Relaxed structures: Ba2YS3

Films of Ba2YS3 with (010) faces were cut to different thicknesses. Each has the bulk's composition, and bare surfaces. Indices refer to the conventional cell of the ordered crystal (C2/m). The in-plane lattice was held at the bulk's, and all atoms relaxed.

Ba2YS3 (C2/m), relaxed in PBEsol:
{"group": "C2/m", "cell": {"a": 7.29, "b": 12.602, "c": 7.437, "beta": 109.09}, "sites": [["Ba", "2a", 0, 0, 0], ["Ba", "2d", 0, 0.5, 0.5], ["Ba", "4g", 0, 0.3399, 0], ["S", "4i", 0.2128, 0, 0.7154], ["S", "8j", 0.246, 0.1795, 0.2778], ["Y", "4h", 0, 0.1677, 0.5]]}

The (010) surface of Ba2YS3 (C2/m), 6.3 Å film, relaxed in r2SCAN:
12
Lattice="7.5487 0.003 0 -2.4205 6.9854 0 0 0 17.5259" pbc="T T F"
Ba 0 0 6.539
S 4.7 2.009 6.495
S 0.428 4.979 6.495
Y 2.564 3.494 7.012
Ba 3.774 0.001 8.763
S 1.326 1.797 8.763
Ba -1.21 3.493 8.763
S 3.802 5.191 8.763
Y 2.564 3.494 10.513
Ba 0 0 10.987
S 4.7 2.009 11.03
S 0.428 4.979 11.03

The (010) surface of Ba2YS3 (C2/m), 6.3 Å film, relaxed in PBEsol:
12
Lattice="7.4367 0.0015 0 -2.386 6.8886 0 0 0 17.5259" pbc="T T F"
S 4.641 1.973 6.518
S 0.41 4.917 6.518
Ba 0 0 6.583
Y 2.525 3.445 7.028
Ba 3.718 0.001 8.763
S 1.305 1.773 8.763
Ba -1.193 3.444 8.763
S 3.745 5.117 8.763
Y 2.525 3.445 10.498
Ba 0 0 10.943
S 4.641 1.973 11.008
S 0.41 4.917 11.008

The (010) surface of Ba2YS3 (C2/m), 12.6 Å film, relaxed in r2SCAN:
24
Lattice="7.5487 0.003 0 -2.4205 6.9854 0 0 0 23.8304" pbc="T T F"
S 4.718 2.056 6.434
S 0.41 4.932 6.434
Ba 0 0 6.552
Y 2.564 3.494 7.033
Ba 3.774 0.001 8.574
Ba -1.21 3.493 8.699
S 1.375 1.887 8.757
S 3.753 5.102 8.757
Ba 0 0 10.838
Y 2.564 3.494 10.924
S 4.798 1.752 10.974
S 0.33 5.236 10.974
Y 3.774 0.001 12.907
S 1.541 1.743 12.856
S 3.588 5.245 12.856
Ba -1.21 3.493 12.993
Ba 0 0 15.131
S 4.963 1.609 15.073
S 0.165 5.379 15.073
Ba 2.564 3.494 15.256
Y 3.774 0.001 16.798
Ba -1.21 3.493 17.278
S 1.62 1.44 17.397
S 3.508 5.549 17.397

The (010) surface of Ba2YS3 (C2/m), 12.6 Å film, relaxed in PBEsol:
24
Lattice="7.4367 0.0015 0 -2.386 6.8886 0 0 0 23.8304" pbc="T T F"
S 4.668 2.016 6.517
S 0.383 4.874 6.517
Ba 0 0 6.649
Y 2.525 3.445 7.09
Ba 3.718 0.001 8.635
S 1.351 1.853 8.795
Ba -1.193 3.444 8.763
S 3.7 5.037 8.795
Ba 0 0 10.858
Y 2.525 3.445 10.938
S 4.735 1.723 10.985
S 0.316 5.167 10.985
S 1.509 1.723 12.845
S 3.542 5.168 12.845
Y 3.718 0.001 12.892
Ba -1.193 3.444 12.972
S 4.892 1.592 15.035
S 0.158 5.298 15.035
Ba 0 0 15.067
Ba 2.525 3.445 15.196
Y 3.718 0.001 16.741
Ba -1.193 3.444 17.181
S 1.576 1.43 17.313
S 3.475 5.46 17.313

The (010) surface of Ba2YS3 (C2/m), 18.9 Å film, relaxed in r2SCAN:
36
Lattice="7.5487 0.003 0 -2.4205 6.9854 0 0 0 30.1349" pbc="T T F"
S 4.721 2.047 6.389
S 0.407 4.942 6.389
Ba 0 0 6.501
Y 2.564 3.494 6.977
Ba 3.774 0.001 8.533
Ba -1.21 3.493 8.642
S 1.379 1.892 8.706
S 3.749 5.096 8.706
Ba 0 0 10.754
Y 2.564 3.494 10.842
S 4.804 1.757 10.958
S 0.324 5.232 10.958
S 1.515 1.722 12.787
S 3.613 5.267 12.787
Y 3.774 0.001 12.895
Ba -1.21 3.493 12.984
Ba 0 0 15.067
S 4.887 1.488 15.067
Ba 2.564 3.494 15.067
S 0.241 5.501 15.067
Y 3.774 0.001 17.24
Ba -1.21 3.493 17.151
S 1.515 1.722 17.348
S 3.613 5.267 17.348
S 4.804 1.757 19.177
S 0.324 5.232 19.177
Y 2.564 3.494 19.293
Ba 0 0 19.381
S 1.379 1.892 21.429
S 3.749 5.096 21.429
Ba -1.21 3.493 21.493
Ba 3.774 0.001 21.602
Y 2.564 3.494 23.158
Ba 0 0 23.634
S 4.721 2.047 23.746
S 0.407 4.942 23.746

The (010) surface of Ba2YS3 (C2/m), 18.9 Å film, relaxed in PBEsol:
36
Lattice="7.4367 0.0015 0 -2.386 6.8886 0 0 0 30.1349" pbc="T T F"
S 4.671 2.007 6.515
S 0.38 4.883 6.515
Ba 0 0 6.639
Y 2.525 3.445 7.075
Ba 3.718 0.001 8.635
Ba -1.193 3.444 8.749
S 1.356 1.861 8.789
S 3.695 5.029 8.789
Ba 0 0 10.818
Y 2.525 3.445 10.902
S 4.74 1.73 11.011
S 0.31 5.161 11.011
S 1.485 1.7 12.823
S 3.566 5.19 12.823
Y 3.718 0.001 12.924
Ba -1.193 3.444 13.013
Ba 0 0 15.067
S 4.815 1.47 15.067
Ba 2.525 3.445 15.067
S 0.236 5.42 15.067
Ba -1.193 3.444 17.122
Y 3.718 0.001 17.211
S 1.485 1.7 17.312
S 3.566 5.19 17.312
S 4.74 1.73 19.124
S 0.31 5.161 19.124
Y 2.525 3.445 19.232
Ba 0 0 19.317
S 1.356 1.861 21.346
S 3.695 5.029 21.346
Ba -1.193 3.444 21.386
Ba 3.718 0.001 21.5
Y 2.525 3.445 23.06
Ba 0 0 23.496
S 4.671 2.007 23.62
S 0.38 4.883 23.62
